Relaxed structures: monolayer HfSe2 on RhTe2

The learned potential PET-MAD placed the sheet on the contact. DFT then relaxed the sheet and the contact's outer planes.

The sheet on a slab of the contact (Hf13Rh24Se26Te48), relaxed in r2SCAN+rVV10:
111
Lattice="-9.3862 -9.7544 0 3.7545 -13.0059 0 0 0 28.7609" pbc="T T F"
Te -5.319 -16.799 7.036
Te -1.564 -15.715 7.036
Te -4.38 -13.006 7.036
Te -0.626 -11.922 7.036
Te 3.129 -10.838 7.036
Te -7.196 -10.296 7.036
Te -3.442 -9.213 7.036
Te 0.313 -8.129 7.036
Te -6.257 -6.503 7.036
Te -2.503 -5.419 7.036
Te 1.252 -4.335 7.036
Te -1.564 -1.626 7.036
Rh -3.129 -17.341 8.453
Rh -5.945 -14.632 8.453
Rh -2.19 -13.548 8.453
Rh 1.564 -12.464 8.453
Rh -5.006 -10.838 8.453
Rh -1.251 -9.754 8.453
Rh 2.503 -8.671 8.453
Rh -7.822 -8.129 8.453
Rh -4.067 -7.045 8.453
Rh -0.313 -5.961 8.453
Rh -3.129 -3.251 8.453
Rh 0.626 -2.168 8.453
Te -4.693 -18.967 9.815
Te -3.755 -15.174 9.815
Te 0 -14.09 9.815
Te -6.57 -12.464 9.815
Te -2.816 -11.38 9.815
Te 0.939 -10.296 9.815
Te -5.632 -8.671 9.815
Te -1.877 -7.587 9.815
Te 1.877 -6.503 9.815
Te -4.693 -4.877 9.815
Te -0.939 -3.793 9.815
Te 0 0 9.815
Te -5.34 -16.735 12.441
Te -1.596 -15.723 12.419
Te -4.351 -12.985 12.42
Te -6.262 -20.563 12.511
Te -2.538 -19.492 12.486
Te 2.171 -14.622 12.494
Te -8.139 -14.031 12.486
Te -0.608 -11.931 12.468
Te -7.187 -10.272 12.506
Te -3.427 -9.215 12.49
Te 0.32 -8.092 12.5
Te -2.535 -5.407 12.491
Rh -3.177 -17.305 13.833
Rh 0.559 -16.235 13.848
Rh -5.922 -14.557 13.831
Rh -2.183 -13.571 13.815
Rh -4.08 -21.121 13.914
Rh -6.853 -18.363 13.87
Rh 1.571 -12.458 13.896
Rh -4.983 -10.865 13.86
Rh -1.218 -9.77 13.857
Rh -4.106 -7.055 13.861
Rh -0.322 -5.904 13.859
Rh 0.611 -2.116 13.899
Te -0.997 -17.883 15.217
Te -7.496 -16.173 15.213
Te -3.761 -15.143 15.249
Te -2.78 -11.411 15.225
Te 0.985 -10.254 15.237
Te -5.63 -8.712 15.249
Te -1.879 -7.579 15.18
Te -1 -3.741 15.225
Te -4.682 -18.933 15.273
Te -0.023 -14.071 15.258
Te 3.741 -12.974 15.309
Te -6.582 -12.435 15.265
Se -5.728 -20.409 18.608
Se -3.838 -17.162 18.623
Se -5.724 -13.912 18.627
Se -1.961 -13.896 18.622
Se 1.8 -13.909 18.614
Se -7.592 -10.65 18.605
Se -3.845 -10.628 18.644
Se -5.706 -7.386 18.637
Se -0.103 -10.642 18.651
Se -1.96 -7.393 18.694
Se 1.773 -7.416 18.663
Se -3.813 -4.155 18.651
Se -0.077 -4.168 18.66
Hf -5.72 -18.246 20.188
Hf -1.967 -18.233 20.198
Hf -7.586 -14.989 20.216
Hf -3.84 -14.988 20.178
Hf -0.082 -14.988 20.185
Hf -5.717 -11.73 20.18
Hf -1.968 -11.741 20.201
Hf 1.791 -11.744 20.178
Hf -7.599 -8.481 20.169
Hf -3.847 -8.478 20.228
Hf -0.088 -8.492 20.244
Hf -1.956 -5.228 20.245
Hf -0.077 -1.979 20.182
Se -3.844 -19.329 21.741
Se -5.7 -16.081 21.749
Se -1.962 -16.06 21.742
Se -7.586 -12.808 21.749
Se -3.851 -12.825 21.742
Se -0.082 -12.824 21.744
Se 3.673 -12.817 21.736
Se -5.741 -9.568 21.749
Se -1.977 -9.584 21.778
Se 1.806 -9.592 21.759
Se -3.855 -6.303 21.777
Se -0.07 -6.316 21.788
Se -1.952 -3.039 21.76
